Relaxed point defects in ZnTiN2 (Pmc21)

Each is one defect in a periodic cell, named by the atoms that it adds and removes. Nearby atoms may have rearranged, and its site needn't be the most stable one. Unless it was free, the lattice is the bulk crystal's, which may come from another functional.

Zn in place of one N atom (N47Ti24Zn25, charge -3), loosely relaxed in r2SCAN+rVV10:
96
Lattice="0 0 -10.2236 9.8521 0 -5.1118 0 -11.3484 0" pbc="T T T"
N 6.527 -4.794 -13.463
N 8.17 -1.864 -13.468
N 6.519 -10.361 -13.321
N 9.851 -10.395 -13.316
N 8.137 -7.702 -13.345
Ti 6.644 -6.596 -12.815
Zn 6.541 -0.943 -12.777
Ti 8.194 -9.591 -12.734
Ti 4.932 -9.467 -12.742
Zn 8.051 -3.653 -12.708
N 8.193 -9.522 -10.878
N 1.643 -9.449 -10.907
N 4.929 -9.418 -10.89
N 3.262 -6.508 -10.857
N 6.556 -6.501 -10.895
N 1.67 -3.758 -10.839
N 4.896 -3.783 -10.75
N 9.848 -6.679 -10.651
N 8.092 -3.755 -10.671
N 3.289 -0.989 -10.75
N 6.549 -1.002 -10.749
Zn 8.118 -7.666 -10.257
Zn 1.561 -7.568 -10.285
Zn 3.287 -10.366 -10.231
Zn 6.532 -10.4 -10.204
Zn 4.905 -7.569 -10.248
Ti 3.246 -4.703 -10.245
Ti 6.521 -4.721 -10.208
Ti 1.646 -1.848 -10.204
Ti 4.917 -1.844 -10.19
Ti 8.189 -1.836 -10.158
N 1.695 -1.857 -8.356
N 6.548 -4.855 -8.299
N 3.332 -4.79 -8.344
N 4.946 -1.897 -8.343
N 8.206 -1.85 -8.314
N 3.337 -10.358 -8.209
N 6.553 -10.324 -8.182
N 1.711 -7.708 -8.244
N 8.12 -7.575 -8.224
N 4.887 -7.515 -8.181
Zn 0.019 -4.94 -8.229
Ti 9.85 -6.601 -8.015
Zn 8.246 -3.755 -7.826
Ti 3.197 -6.591 -7.705
Ti 6.541 -6.635 -7.656
Zn 4.958 -3.739 -7.694
Zn 0.006 -1.017 -7.681
Zn 3.328 -0.941 -7.668
Zn 6.562 -0.937 -7.655
Ti 1.658 -9.592 -7.629
Ti 4.922 -9.462 -7.63
Ti 8.203 -9.489 -7.635
Zn 1.813 -3.642 -7.58
Ti 0.001 -7.11 -7.456
N 9.85 -6.59 -6.074
N 1.663 -9.516 -5.772
N 4.927 -9.418 -5.778
N 8.215 -9.443 -5.791
N 3.294 -6.498 -5.785
N 6.589 -6.508 -5.743
N 8.181 -3.759 -5.736
Ti 0.001 -4.756 -5.56
N 4.957 -3.774 -5.643
N 0.002 -1.065 -5.648
N 3.31 -1.004 -5.638
N 6.568 -0.987 -5.635
Ti 9.85 -4.761 -5.532
N 1.771 -3.746 -5.544
Zn 8.293 -7.566 -5.163
Zn 0.005 -10.423 -5.119
Zn 3.324 -10.399 -5.101
Zn 6.572 -10.362 -5.12
Zn 1.731 -7.66 -5.148
Zn 4.944 -7.569 -5.139
Ti 3.336 -4.719 -5.09
Ti 6.6 -4.705 -5.137
Ti 8.211 -1.852 -5.093
Ti 4.941 -1.841 -5.071
Ti 1.668 -1.832 -5.039
N 0.005 -4.791 -3.362
N 3.306 -4.853 -3.179
N 4.917 -1.9 -3.222
N 1.649 -1.848 -3.195
N 0.003 -10.311 -3.093
N 3.302 -10.324 -3.077
N 1.727 -7.568 -3.114
N 4.963 -7.521 -3.072
Zn 1.614 -3.755 -2.712
Zn 4.897 -3.746 -2.581
Ti 1.651 -9.486 -2.526
Ti 3.311 -6.636 -2.545
Zn 0.001 -0.928 -2.549
Zn 3.297 -0.937 -2.546
N 0.001 -1.004 -0.527
Zn 0.002 -10.386 -0.005

Zn in place of one N atom (N47Ti24Zn25, charge -2, atomic moments summing to 0.7 μB), loosely relaxed in r2SCAN+rVV10:
96
Lattice="0 0 -10.2236 9.8521 0 -5.1118 0 -11.3484 0" pbc="T T T"
N 8.17 -1.84 -13.471
N 6.586 -4.81 -13.437
N 9.848 -10.38 -13.319
N 6.525 -10.348 -13.321
N 8.15 -7.646 -13.344
Ti 6.611 -6.62 -12.809
Zn 6.534 -0.932 -12.775
Ti 8.196 -9.565 -12.743
Ti 4.925 -9.477 -12.743
Zn 8.061 -3.606 -12.697
N 8.19 -9.519 -10.89
N 1.645 -9.448 -10.901
N 4.927 -9.425 -10.892
N 3.258 -6.501 -10.854
N 6.552 -6.512 -10.894
N 1.671 -3.763 -10.846
N 9.851 -1.054 -10.757
N 3.283 -0.997 -10.751
N 4.885 -3.799 -10.746
N 8.103 -3.766 -10.676
N 6.543 -1.009 -10.748
N 9.851 -6.661 -10.639
Zn 8.115 -7.673 -10.255
Zn 1.56 -7.57 -10.286
Zn 4.899 -7.577 -10.255
Zn 3.287 -10.374 -10.234
Zn 6.533 -10.402 -10.208
Zn 9.851 -10.414 -10.228
Ti 3.235 -4.709 -10.231
Ti 6.516 -4.73 -10.219
Ti 4.911 -1.853 -10.189
Ti 1.639 -1.844 -10.21
Ti 8.188 -1.832 -10.161
N 1.687 -1.829 -8.359
Zn 0.053 -4.893 -8.263
N 6.544 -4.856 -8.312
N 3.282 -4.801 -8.314
N 4.941 -1.915 -8.341
N 8.204 -1.852 -8.319
N 3.338 -10.356 -8.212
N 6.557 -10.334 -8.186
N 1.702 -7.686 -8.232
N 8.124 -7.578 -8.226
N 4.897 -7.522 -8.189
Ti 9.849 -6.619 -8.009
Zn 8.221 -3.748 -7.83
Ti 3.223 -6.617 -7.697
Ti 6.545 -6.635 -7.662
Zn 4.953 -3.756 -7.692
Zn -0.001 -0.996 -7.675
Zn 3.34 -0.932 -7.666
Zn 6.556 -0.944 -7.657
Zn 9.849 -0.929 -7.666
Ti 1.661 -9.592 -7.635
Ti 4.928 -9.472 -7.633
Ti 8.2 -9.496 -7.628
Zn 1.865 -3.566 -7.557
Ti 0.015 -7.095 -7.441
N 9.847 -6.595 -6.076
N 1.658 -9.52 -5.782
N 4.927 -9.428 -5.782
N 8.209 -9.443 -5.785
N 3.298 -6.511 -5.784
N 6.587 -6.504 -5.747
N 8.175 -3.766 -5.741
N 1.751 -3.758 -5.556
N 4.96 -3.792 -5.633
N 3.309 -1.012 -5.638
N 6.566 -0.998 -5.637
N 9.851 -1.001 -5.644
Ti 0.002 -4.744 -5.464
Zn 8.286 -7.567 -5.171
Zn 3.32 -10.401 -5.105
Zn 6.57 -10.375 -5.12
Zn 1.736 -7.675 -5.142
Zn 4.95 -7.581 -5.145
Ti 3.338 -4.731 -5.103
Ti 6.609 -4.711 -5.126
Ti 4.94 -1.849 -5.065
Ti 8.211 -1.849 -5.095
Ti 1.662 -1.825 -5.04
N 0.004 -4.79 -3.339
N 3.312 -4.855 -3.197
N 4.921 -1.913 -3.216
N 1.648 -1.849 -3.2
N 0 -10.312 -3.092
N 3.297 -10.333 -3.081
N 1.723 -7.575 -3.115
N 4.943 -7.529 -3.082
Zn 1.638 -3.747 -2.716
Zn 4.919 -3.762 -2.582
Ti 1.651 -9.497 -2.52
Ti 3.301 -6.635 -2.545
Zn 3.3 -0.942 -2.549
Ti 0 -4.748 -0.493
Zn 0 -10.383 -0.007

Ti in place of one N atom (N47Ti25Zn24, charge +1), loosely relaxed in r2SCAN+rVV10:
96
Lattice="0 0 -10.2236 9.8521 0 -5.1118 0 -11.3484 0" pbc="T T T"
N 6.534 -4.807 -13.47
N 8.061 -1.964 -13.531
N 6.609 -10.276 -13.284
N 8.174 -7.498 -13.324
Zn 9.653 -1.09 -12.991
Ti 9.819 -6.659 -12.854
Ti 6.544 -6.595 -12.812
Zn 8.198 -3.797 -12.842
Zn 6.521 -0.895 -12.821
Ti 4.957 -9.458 -12.707
Ti 8.303 -9.459 -12.727
N 4.949 -9.413 -10.862
N 8.219 -9.414 -10.879
N 6.569 -6.461 -10.899
N 9.851 -6.513 -10.923
N 3.32 -6.446 -10.943
N 4.946 -3.759 -10.819
N 1.64 -3.747 -10.771
N 8.237 -3.741 -10.785
N 6.625 -0.972 -10.79
N 3.297 -0.992 -10.737
N 1.64 -9.296 -10.553
Zn 8.198 -7.552 -10.28
Zn 4.921 -7.545 -10.273
Ti 3.298 -4.671 -10.269
Ti 6.588 -4.67 -10.277
Ti 4.989 -1.837 -10.269
Ti 8.281 -1.779 -10.254
Zn 3.362 -10.4 -10.224
Zn 6.59 -10.35 -10.202
Ti 1.643 -1.825 -10.198
Zn 9.786 -10.249 -10.05
Zn 1.64 -7.262 -10.135
Ti 1.653 -9.11 -8.416
N 0.009 -4.815 -8.378
N 3.285 -4.81 -8.374
N 6.601 -4.813 -8.369
N 5.085 -1.964 -8.422
N 8.266 -1.828 -8.411
N 1.643 -1.814 -8.317
N 6.526 -10.283 -8.173
N 4.96 -7.495 -8.214
N 8.214 -7.538 -8.21
N 0.115 -10.387 -8.13
N 3.174 -10.389 -8.134
Zn 3.489 -1.094 -7.885
Ti 3.307 -6.661 -7.751
Zn 1.643 -3.733 -7.758
Zn 8.225 -3.702 -7.778
Ti 6.588 -6.592 -7.695
Zn 4.945 -3.796 -7.732
Zn 6.623 -0.9 -7.707
Ti 4.837 -9.455 -7.616
Ti 8.173 -9.457 -7.596
Ti 1.648 -11.083 -6.788
N 1.646 -9.523 -5.812
N 4.927 -9.406 -5.768
N 8.195 -9.411 -5.752
N 3.275 -6.512 -5.82
N 6.563 -6.454 -5.78
N 9.811 -6.448 -5.835
N 1.642 -3.804 -5.684
N 8.189 -3.757 -5.708
N 4.902 -3.737 -5.67
N 6.516 -0.971 -5.677
N 0.13 -0.889 -5.749
N 3.16 -0.891 -5.749
N 9.842 -0.991 -5.627
Zn 1.636 -7.64 -5.417
Zn 4.929 -7.542 -5.17
Zn 8.211 -7.543 -5.159
Ti 0.003 -4.729 -5.176
Ti 3.283 -4.731 -5.183
Ti 6.549 -4.666 -5.153
Ti 9.836 -4.674 -5.161
Ti 8.152 -1.836 -5.154
Zn 9.773 -10.402 -5.105
Zn 6.553 -10.347 -5.09
Ti 4.861 -1.775 -5.137
Ti 1.643 -1.922 -5.031
Zn 3.361 -10.242 -4.936
N 0.005 -4.819 -3.266
N 3.274 -4.823 -3.272
N 4.878 -1.826 -3.294
N 1.645 -1.887 -3.198
N 1.638 -7.577 -3.1
N 4.914 -7.536 -3.097
N 0.047 -10.261 -2.96
N 3.23 -10.26 -2.958
Zn 4.899 -3.702 -2.667
Ti 0.007 -6.613 -2.625
Ti 3.269 -6.614 -2.622
Zn 1.64 -3.763 -2.612
Zn 0.028 -0.914 -2.553
Zn 3.261 -0.917 -2.549
Ti 1.637 -9.406 -2.301

Ti in place of one N atom (N47Ti25Zn24, charge +3), loosely relaxed in r2SCAN+rVV10:
96
Lattice="0 0 -10.2236 9.8521 0 -5.1118 0 -11.3484 0" pbc="T T T"
N 6.595 -4.847 -13.426
N 8.307 -1.894 -13.389
N 6.645 -10.336 -13.324
N 8.25 -7.572 -13.287
Ti 8.306 -9.547 -12.765
Ti 6.601 -6.635 -12.791
Zn 4.956 -3.778 -12.786
Zn 8.224 -3.769 -12.8
Zn 6.642 -0.956 -12.749
N 5.145 -9.302 -10.984
N 8.273 -9.491 -10.923
N 6.599 -6.481 -10.881
N 1.641 -9.636 -10.775
N 3.275 -6.535 -10.846
N 1.643 -3.873 -10.815
N 4.891 -3.791 -10.72
N 8.196 -3.791 -10.727
N 6.518 -1.036 -10.712
N 3.203 -0.936 -10.686
Zn 3.672 -10.274 -10.392
Zn 8.221 -7.615 -10.307
Zn 6.642 -10.41 -10.24
Zn 1.636 -7.658 -10.248
Zn 4.968 -7.509 -10.224
Ti 0.012 -4.736 -10.204
Ti 3.273 -4.736 -10.201
Ti 6.554 -4.706 -10.222
Ti 9.832 -4.729 -10.245
Ti 8.171 -1.862 -10.156
Ti 4.87 -1.856 -10.133
Ti 1.648 -11.282 -9.547
N 0.136 -10.479 -8.296
N 3.157 -10.483 -8.297
N 9.792 -4.888 -8.329
N 0.068 -4.782 -8.284
N 3.213 -4.787 -8.281
N 6.539 -4.847 -8.31
N 4.834 -1.898 -8.283
N 8.14 -1.919 -8.306
N 6.492 -10.338 -8.217
N 4.887 -7.576 -8.177
N 1.638 -7.547 -8.193
N 8.18 -7.536 -8.235
N 9.839 -10.293 -8.15
Zn 9.684 -0.872 -7.754
Ti 8.119 -9.458 -7.714
Ti 9.824 -6.664 -7.657
Ti 0.02 -6.594 -7.673
Ti 3.264 -6.601 -7.675
Ti 6.532 -6.638 -7.68
Zn 4.91 -3.771 -7.689
Zn 8.181 -3.778 -7.675
Zn 1.643 -3.488 -7.726
Ti 4.833 -9.55 -7.647
Zn 6.496 -0.961 -7.634
Ti 1.647 -9.422 -7.544
Zn 0.158 -1.153 -7.54
Zn 3.127 -1.164 -7.546
N 7.988 -9.301 -5.871
N 4.869 -9.494 -5.804
N 0.014 -6.512 -5.764
N 3.272 -6.512 -5.767
N 6.531 -6.483 -5.77
N 1.645 -9.447 -5.701
N 4.937 -3.792 -5.616
N 8.247 -3.792 -5.61
N 6.618 -1.036 -5.595
N 1.641 -3.772 -5.547
N 0.036 -1.047 -5.52
N 3.254 -1.047 -5.525
Zn 9.465 -10.266 -5.282
Zn 4.911 -7.618 -5.192
Zn 0.031 -10.4 -5.093
Zn 3.259 -10.404 -5.093
Zn 6.493 -10.412 -5.122
Zn 1.644 -7.584 -5.107
Zn 8.162 -7.509 -5.109
Ti 3.302 -4.73 -5.135
Ti 6.582 -4.706 -5.114
Ti 4.966 -1.864 -5.039
Ti 8.268 -1.858 -5.019
Ti 1.645 -1.877 -4.944
N 3.342 -4.889 -3.218
N 4.997 -1.92 -3.189
N 4.953 -7.534 -3.119
N 3.297 -10.296 -3.035
N 1.642 -7.58 -3.015
N 1.642 -1.927 -2.95
Zn 1.64 -3.985 -2.73
Ti 5.014 -9.458 -2.604
Zn 3.454 -0.874 -2.633
Ti 1.643 -9.516 -2.479
Ti 3.31 -6.662 -2.542
Ti 1.639 -1.974 -0.975
N 0.001 -6.537 -0.627
N 0.08 -0.928 -0.462

Ti in place of one N atom (N47Ti25Zn24, charge +5), loosely relaxed in r2SCAN+rVV10:
96
Lattice="0 0 -10.2236 9.8521 0 -5.1118 0 -11.3484 0" pbc="T T T"
N 6.598 -4.844 -13.424
N 8.312 -1.882 -13.378
N 6.649 -10.342 -13.333
N 8.252 -7.593 -13.283
Ti 8.292 -9.555 -12.783
Ti 6.605 -6.63 -12.791
Zn 4.958 -3.778 -12.781
Zn 8.219 -3.767 -12.796
Zn 6.631 -0.962 -12.743
N 5.146 -9.307 -10.984
N 8.267 -9.483 -10.949
N 6.593 -6.478 -10.881
N 1.644 -9.631 -10.761
N 3.28 -6.534 -10.83
N 1.641 -3.872 -10.824
N 4.879 -3.766 -10.712
N 8.192 -3.791 -10.726
N 6.491 -1.039 -10.706
N 3.109 -0.947 -10.652
Zn 3.627 -10.283 -10.559
Zn 8.214 -7.606 -10.305
Zn 6.638 -10.415 -10.246
Zn 1.644 -7.642 -10.224
Zn 4.97 -7.513 -10.219
Ti 0.012 -4.737 -10.198
Ti 3.274 -4.733 -10.198
Ti 6.548 -4.703 -10.223
Ti 9.824 -4.73 -10.24
Ti 8.155 -1.865 -10.162
Ti 4.852 -1.846 -10.113
Ti 1.645 -11.221 -9.466
N 0.208 -10.482 -8.297
N 3.079 -10.476 -8.295
N 9.781 -4.895 -8.325
N 0.066 -4.781 -8.282
N 3.219 -4.782 -8.281
N 6.539 -4.846 -8.311
N 4.822 -1.884 -8.271
N 8.132 -1.922 -8.311
N 6.488 -10.348 -8.221
N 1.642 -7.552 -8.161
N 4.884 -7.595 -8.172
N 8.176 -7.536 -8.233
N 9.837 -10.292 -8.137
Zn 9.693 -0.884 -7.839
Ti 4.847 -9.557 -7.673
Ti 8.108 -9.45 -7.721
Ti 0.014 -6.59 -7.67
Ti 3.271 -6.591 -7.672
Ti 6.531 -6.633 -7.68
Zn 4.918 -3.769 -7.682
Zn 8.179 -3.776 -7.666
Zn 1.642 -3.535 -7.692
Ti 9.816 -6.663 -7.64
Zn 6.5 -0.971 -7.623
Zn 0.178 -1.188 -7.527
Zn 3.105 -1.191 -7.525
Ti 1.641 -9.388 -7.441
N 7.989 -9.312 -5.872
N 4.869 -9.482 -5.837
N 0.008 -6.512 -5.767
N 3.275 -6.514 -5.769
N 6.543 -6.479 -5.769
N 1.642 -9.431 -5.633
N 4.946 -3.792 -5.612
N 8.261 -3.765 -5.597
N 6.645 -1.039 -5.586
N 1.643 -3.782 -5.548
N 0.027 -1.042 -5.511
N 3.262 -1.037 -5.511
Zn 9.51 -10.285 -5.449
Zn 4.923 -7.605 -5.191
Zn 0.006 -10.403 -5.089
Zn 3.281 -10.4 -5.086
Zn 6.492 -10.415 -5.132
Zn 1.639 -7.541 -5.077
Zn 8.164 -7.518 -5.104
Ti 3.312 -4.732 -5.129
Ti 6.59 -4.704 -5.113
Ti 1.645 -1.887 -4.981
Ti 4.981 -1.867 -5.042
Ti 8.288 -1.848 -4.996
N 3.353 -4.894 -3.214
N 4.997 -1.922 -3.193
N 4.959 -7.532 -3.119
N 3.3 -10.289 -3.023
N 1.642 -7.578 -2.997
N 1.641 -1.942 -2.978
Zn 1.64 -4.02 -2.747
Zn 3.439 -0.88 -2.716
Ti 5.029 -9.446 -2.608
Ti 1.642 -9.501 -2.498
Ti 3.318 -6.661 -2.528
Ti 1.642 -1.996 -1.04
N 0.003 -6.54 -0.606
N 0.176 -0.942 -0.431

Ti in place of one N atom (N47Ti25Zn24, charge +7), loosely relaxed in r2SCAN+rVV10:
96
Lattice="0 0 -10.2236 9.8521 0 -5.1118 0 -11.3484 0" pbc="T T T"
Ti 9.849 -4.755 -15.331
N 6.586 -4.837 -13.428
N 8.238 -1.918 -13.412
N 6.653 -10.35 -13.345
N 8.222 -7.581 -13.307
Ti 8.269 -9.508 -12.804
Ti 6.583 -6.62 -12.798
Ti 9.833 -6.632 -12.777
Zn 4.957 -3.783 -12.784
Zn 8.198 -3.777 -12.775
Zn 6.573 -0.957 -12.745
Zn 9.557 -0.837 -12.559
N 8.287 -9.49 -10.968
N 5.177 -9.303 -11.003
N 6.597 -6.476 -10.889
N 1.644 -9.623 -10.759
N 3.275 -6.551 -10.843
N 1.639 -3.875 -10.799
N 4.874 -3.772 -10.722
N 8.195 -3.79 -10.718
N 6.508 -1.048 -10.71
Zn 3.694 -10.323 -10.583
N 3.091 -0.946 -10.597
Zn 6.661 -10.417 -10.257
Zn 8.208 -7.611 -10.313
Zn 1.638 -7.627 -10.206
Zn 4.977 -7.511 -10.241
Ti 3.283 -4.753 -10.218
Ti 6.546 -4.708 -10.229
Ti 9.809 -4.732 -10.209
Ti 4.866 -1.862 -10.141
Ti 8.16 -1.883 -10.141
Ti 1.642 -11.112 -9.559
N 0.199 -10.45 -8.307
N 3.093 -10.437 -8.311
N 9.792 -4.887 -8.309
N -0.001 -4.828 -8.297
N 3.283 -4.829 -8.296
N 6.548 -4.836 -8.319
N 4.901 -1.918 -8.302
N 8.17 -1.925 -8.298
N 6.488 -10.35 -8.237
N 4.912 -7.58 -8.195
N 8.183 -7.536 -8.25
N 9.837 -10.301 -8.116
N 1.64 -7.557 -8.144
Zn 9.714 -0.883 -7.824
Ti 4.873 -9.508 -7.692
Ti 8.103 -9.443 -7.737
Ti 9.819 -6.671 -7.651
Ti 3.3 -6.632 -7.663
Ti 6.551 -6.618 -7.689
Zn 4.938 -3.777 -7.664
Zn 8.177 -3.784 -7.668
Zn 6.56 -0.958 -7.633
Zn 1.64 -4.113 -7.526
Zn 3.585 -0.831 -7.454
Ti 1.642 -9.387 -7.41
N 4.858 -9.493 -5.853
N 7.962 -9.303 -5.891
N 0.007 -6.502 -5.764
N 3.277 -6.506 -5.762
N 6.54 -6.474 -5.78
N 1.642 -9.433 -5.606
N 1.642 -3.759 -5.583
N 4.94 -3.789 -5.606
N 8.259 -3.771 -5.608
N 3.238 -1.048 -5.551
N 6.628 -1.049 -5.598
Zn 9.444 -10.329 -5.491
N 0.046 -1.05 -5.546
Zn 4.937 -7.612 -5.199
Zn 0.007 -10.39 -5.05
Zn 3.283 -10.386 -5.05
Zn 6.484 -10.416 -5.139
Zn 1.638 -7.53 -5.078
Zn 8.155 -7.514 -5.128
Ti 3.327 -4.734 -5.099
Ti 6.588 -4.708 -5.115
Ti 1.643 -1.883 -4.956
Ti 4.975 -1.88 -5.029
Ti 8.27 -1.863 -5.028
N 3.343 -4.89 -3.2
N 4.962 -1.922 -3.185
N 4.95 -7.537 -3.135
N 3.299 -10.296 -3.004
N 1.64 -7.589 -3.005
N 1.642 -1.939 -2.961
Zn 1.643 -4.022 -2.708
Zn 3.419 -0.877 -2.709
Ti 5.035 -9.444 -2.623
Ti 1.642 -9.497 -2.519
Ti 3.314 -6.673 -2.538
Ti 1.642 -2.004 -1.015
N 0.004 -6.553 -0.621
N 0.193 -0.941 -0.376

Ti in place of one N atom (N47Ti25Zn24, charge -1), loosely relaxed in r2SCAN+rVV10:
96
Lattice="0 0 -10.2236 9.8521 0 -5.1118 0 -11.3484 0" pbc="T T T"
N 8.317 -2.128 -13.547
N 6.454 -4.831 -13.356
N 6.609 -10.367 -13.289
N 8.274 -7.479 -13.293
Ti 8.241 -9.461 -12.777
Ti 6.595 -6.616 -12.765
Zn 6.677 -1.02 -12.813
Ti 4.964 -9.502 -12.74
Zn 4.883 -3.721 -12.74
Zn 8.15 -4 -12.57
N 8.216 -9.488 -10.936
N 1.668 -9.439 -10.88
N 4.941 -9.418 -10.893
N 6.538 -6.506 -10.855
N 3.243 -6.475 -10.832
N 6.591 -1.023 -10.767
N 9.85 -6.527 -10.749
N 1.522 -3.77 -10.749
N 4.837 -3.814 -10.683
N 3.371 -0.933 -10.735
N 8.108 -3.76 -10.577
Ti 1.704 -1.798 -10.364
Zn 8.167 -7.633 -10.339
Ti 9.848 -4.671 -10.3
Zn 6.567 -10.394 -10.245
Zn 3.307 -10.334 -10.2
Zn 1.568 -7.568 -10.246
Zn 4.891 -7.576 -10.234
Ti 6.476 -4.733 -10.177
Ti 4.933 -1.857 -10.174
Ti 3.164 -4.695 -10.146
Ti 8.196 -1.814 -10.12
Ti 0.005 -3.415 -9.154
N 1.546 -2.126 -8.444
N 8.082 -7.613 -8.271
N 6.548 -4.845 -8.273
N 4.887 -1.89 -8.319
N 8.181 -1.792 -8.251
N 0.002 -10.378 -8.208
N 3.245 -10.364 -8.177
N 6.529 -10.315 -8.211
N 9.85 -10.267 -8.211
N 4.893 -7.55 -8.17
N 1.573 -7.476 -8.179
N 3.394 -4.831 -8.237
Zn 8.12 -3.679 -7.827
Ti 1.612 -9.459 -7.666
Ti -0.001 -6.355 -7.694
Zn 0.014 -0.96 -7.656
Zn 3.18 -1.018 -7.701
Zn 6.476 -0.891 -7.667
Ti 4.888 -9.499 -7.625
Ti 8.172 -9.5 -7.616
Ti 3.256 -6.613 -7.649
Ti 6.538 -6.643 -7.64
Zn 4.965 -3.715 -7.628
Zn 1.698 -3.999 -7.457
N 9.847 -6.833 -6.143
Ti 9.835 -4.94 -6.101
N 1.644 -9.487 -5.825
N 4.914 -9.418 -5.778
N 8.184 -9.439 -5.765
N 3.31 -6.505 -5.74
N 6.604 -6.476 -5.723
N 3.266 -1.031 -5.652
N 5.007 -3.808 -5.573
N 8.316 -3.759 -5.649
N 0.005 -1.053 -5.645
N 6.484 -0.936 -5.631
N 1.741 -3.759 -5.465
Zn 1.684 -7.633 -5.226
Ti 8.151 -1.796 -5.239
Zn 0.005 -10.396 -5.127
Zn 3.289 -10.396 -5.134
Zn 6.546 -10.338 -5.088
Zn 4.957 -7.576 -5.12
Zn 8.278 -7.569 -5.132
Ti 3.37 -4.727 -5.064
Ti 6.679 -4.697 -5.035
Ti 4.925 -1.857 -5.048
Ti 1.662 -1.818 -4.996
N 1.769 -7.615 -3.157
N 3.302 -4.848 -3.156
N 4.969 -1.892 -3.191
N 3.322 -10.318 -3.099
N 4.957 -7.553 -3.057
N 0.007 -4.832 -3.096
N 1.676 -1.799 -3.124
Ti 0.002 -6.799 -2.976
Zn 1.733 -3.686 -2.684
Zn 0 -0.873 -2.554
Ti 1.678 -9.502 -2.506
Ti 3.311 -6.644 -2.524
Zn 3.379 -0.891 -2.545
N 0.002 -0.982 -0.51
Zn 0.002 -10.342 -0.012

Ti in place of one N atom (N47Ti25Zn24, charge +2, atomic moments summing to 0.8 μB), loosely relaxed in r2SCAN+rVV10:
96
Lattice="0 0 -10.2236 9.8521 0 -5.1118 0 -11.3484 0" pbc="T T T"
N 6.54 -4.818 -13.474
N 8.063 -1.958 -13.529
N 6.608 -10.28 -13.282
N 8.217 -7.522 -13.322
Zn 9.658 -1.091 -12.989
Ti 6.567 -6.601 -12.82
Zn 8.189 -3.788 -12.838
Zn 6.516 -0.906 -12.818
Ti 4.957 -9.457 -12.703
Ti 8.283 -9.472 -12.722
N 4.947 -9.406 -10.861
N 8.212 -9.416 -10.879
N 6.577 -6.461 -10.908
N 3.328 -6.442 -10.95
N 1.64 -3.752 -10.764
N 4.941 -3.765 -10.816
N 8.236 -3.735 -10.781
N 6.622 -0.972 -10.788
N 3.297 -0.993 -10.739
N 1.639 -9.297 -10.562
Zn 8.2 -7.552 -10.278
Zn 4.934 -7.536 -10.279
Ti 3.296 -4.674 -10.262
Ti 6.588 -4.67 -10.279
Ti 4.987 -1.84 -10.268
Ti 8.28 -1.772 -10.254
Zn 3.366 -10.406 -10.243
Zn 6.582 -10.355 -10.202
Zn 1.639 -7.263 -10.188
Ti 1.643 -1.823 -10.2
Zn 9.78 -10.248 -10.046
Ti 1.647 -9.129 -8.45
N 0.007 -4.816 -8.356
N 3.282 -4.819 -8.357
N 6.593 -4.821 -8.368
N 5.077 -1.96 -8.42
N 8.265 -1.83 -8.412
N 1.642 -1.804 -8.317
N 6.528 -10.286 -8.172
N 4.922 -7.521 -8.212
N 8.2 -7.532 -8.209
N 0.118 -10.371 -8.143
N 3.168 -10.372 -8.145
Zn 3.481 -1.093 -7.881
Zn 8.223 -3.704 -7.778
Ti 3.272 -6.651 -7.739
Ti 0.007 -6.644 -7.73
Ti 6.567 -6.599 -7.703
Zn 4.948 -3.791 -7.729
Zn 1.645 -3.717 -7.748
Zn 6.623 -0.91 -7.706
Ti 4.855 -9.471 -7.613
Ti 8.176 -9.455 -7.595
Ti 1.647 -11.073 -6.775
N 1.645 -9.515 -5.811
N 4.93 -9.411 -5.769
N 8.192 -9.407 -5.753
N 0.003 -6.51 -5.809
N 3.277 -6.512 -5.816
N 6.562 -6.458 -5.789
N 9.806 -6.438 -5.841
N 0.138 -0.875 -5.751
N 1.644 -3.795 -5.679
N 8.193 -3.763 -5.704
N 4.902 -3.734 -5.669
N 6.517 -0.973 -5.676
N 3.152 -0.878 -5.75
N 9.842 -0.994 -5.63
Zn 1.638 -7.634 -5.348
Zn 4.934 -7.547 -5.169
Zn 8.208 -7.539 -5.165
Ti 0.002 -4.722 -5.177
Ti 3.283 -4.727 -5.182
Ti 6.548 -4.668 -5.161
Ti 9.838 -4.672 -5.15
Ti 8.152 -1.838 -5.153
Zn 6.556 -10.353 -5.09
Zn 9.766 -10.41 -5.128
Ti 4.862 -1.772 -5.138
Ti 1.643 -1.918 -5.022
Zn 3.364 -10.244 -4.934
N 0.001 -4.818 -3.267
N 3.277 -4.823 -3.271
N 4.878 -1.831 -3.297
N 1.645 -1.889 -3.193
N 1.639 -7.569 -3.112
N 4.932 -7.533 -3.096
N 0.047 -10.259 -2.958
N 3.234 -10.259 -2.957
Zn 4.903 -3.706 -2.667
Ti 0.001 -6.608 -2.629
Ti 3.28 -6.611 -2.628
Zn 1.64 -3.765 -2.609
Zn 0.027 -0.919 -2.554
Zn 3.264 -0.923 -2.55
Ti 1.64 -9.406 -2.312
